Relaxed surfaces of SnLi2CdS4 (C2)

Miller indices refer to the conventional cell with roughly a = 13.8 Å, b = 8.2 Å, c = 9.5 Å, beta = 136.3°. A slab's termination, or an adsorbate's site, needn't be the most stable one. Unless it was free, the lattice is the bulk crystal's, which may come from another functional.

A (001) slab (4 Cd, 8 Li, 16 S and 4 Sn atoms), relaxed in r2SCAN+rVV10:
32
Lattice="8.034 0 0 -3.926 7.0095 0 0 0 25.6147" pbc="T T F"
S 4.151 4.613 7.323
S 2.119 1.119 7.562
Li 2.137 5.749 7.649
S 5.916 1.099 7.986
Cd 0.047 2.281 8.176
Sn 3.935 2.507 8.305
S 0.08 4.77 8.261
Li -2.133 5.844 8.41
Li 5.925 1.164 10.455
Sn 0.001 4.785 10.664
S 4.013 2.571 10.759
S -2.139 5.826 10.987
S -0.144 2.445 11.252
S 1.892 5.995 11.475
Cd 2.134 1.219 11.573
Li 3.946 4.673 11.835
Li -0.268 2.434 13.78
Cd 1.712 6.175 14.042
S 1.888 1.288 14.14
S 3.895 4.786 14.363
S -0.214 4.698 14.627
S 5.899 1.465 14.856
Sn -2.169 6.056 14.95
Li 3.737 2.446 15.16
Li -0.202 4.712 17.205
Sn 5.881 1.366 17.31
Cd 3.658 4.873 17.439
S -2.22 6.118 17.353
S 3.685 2.407 17.628
Li 1.555 1.382 17.965
S 1.632 6.114 18.053
S -0.42 2.584 18.292

A (20-1) slab (4 Cd, 8 Li, 16 S and 4 Sn atoms), relaxed in r2SCAN+rVV10:
32
Lattice="7.7351 0 0 -3.4683 6.914 0 0 0 25.9687" pbc="T T F"
S -0.44 2.608 7.022
S 1.666 6.157 7.187
Li 5.393 3.803 7.647
Cd 3.138 0.377 8.026
Sn 6.831 0.627 8.172
Li 1.234 3.93 8.154
S -2.418 6.069 8.329
S 3.406 2.791 8.454
S 6.501 0.953 10.573
S 0.838 4.138 10.634
Li -2.724 6.474 10.742
Sn 2.947 2.98 10.816
Cd 1.333 6.375 11.599
Li -0.961 3.026 11.747
S 2.584 0.809 11.756
S 4.658 4.324 11.81
Li 2.885 0.653 14.221
S -0.687 2.827 14.213
S 1.526 6.257 14.159
Cd 4.849 4.205 14.37
Li 6.757 0.624 15.226
Sn 1.091 4.125 15.153
S 3.072 2.759 15.335
S -2.315 6.393 15.396
S 0.716 4.451 17.515
S 6.258 0.715 17.64
Li 2.709 3.021 17.815
Sn -2.754 6.542 17.797
Cd -1.321 3.129 17.942
Li 0.73 6.681 18.322
S 4.505 4.405 18.782
S 2.277 0.932 18.946

A (001) slab (6 Cd, 12 Li, 24 S and 6 Sn atoms), relaxed in r2SCAN+rVV10 with the first 18 atoms held:
48
Lattice="8.034 0 0 -3.926 7.0095 0 0 0 32.1958" pbc="T T F"
Li 4.01 4.639 11.844
Li -0.329 2.474 13.771
Cd 1.718 6.131 13.927
S 1.796 1.294 14.25
S 3.877 4.778 14.308
S -0.267 4.743 14.562
S 5.804 1.447 14.764
Sn -2.25 6.042 15.018
Li 3.657 2.523 15.195
Li -0.07 4.707 17.001
Sn 5.887 1.273 17.177
S -2.057 6.054 17.432
S 3.785 2.368 17.634
S -0.232 2.483 17.946
S 1.791 6.001 17.888
Cd 4.025 4.778 18.268
Li 1.836 1.205 18.425
Li 1.604 6.05 20.352
S 4.116 4.596 7.382
S 2.105 1.104 7.563
Li 2.103 5.728 7.685
S 5.891 1.081 7.997
Cd 0.029 2.247 8.191
S 0.031 4.74 8.238
Sn 3.91 2.479 8.346
Li -2.161 5.843 8.426
Li 5.928 1.14 10.46
Sn -0.015 4.771 10.639
S 4.013 2.52 10.805
S -2.129 5.846 10.993
S -0.144 2.434 11.253
S 1.929 5.936 11.394
Cd 2.124 1.217 11.689
Cd -0.46 2.731 20.507
S 3.752 4.867 20.802
S 1.711 1.347 20.942
S 5.657 1.283 21.203
S -0.246 5.016 21.391
Sn 3.686 2.602 21.557
Li -2.386 6.012 21.736
Li 5.67 1.254 23.77
Sn -0.231 4.906 23.85
Cd 1.463 1.407 24.005
S 3.637 2.626 23.958
S -2.42 5.952 24.199
Li 3.486 4.917 24.51
S -0.549 2.66 24.633
S 1.515 6.12 24.814
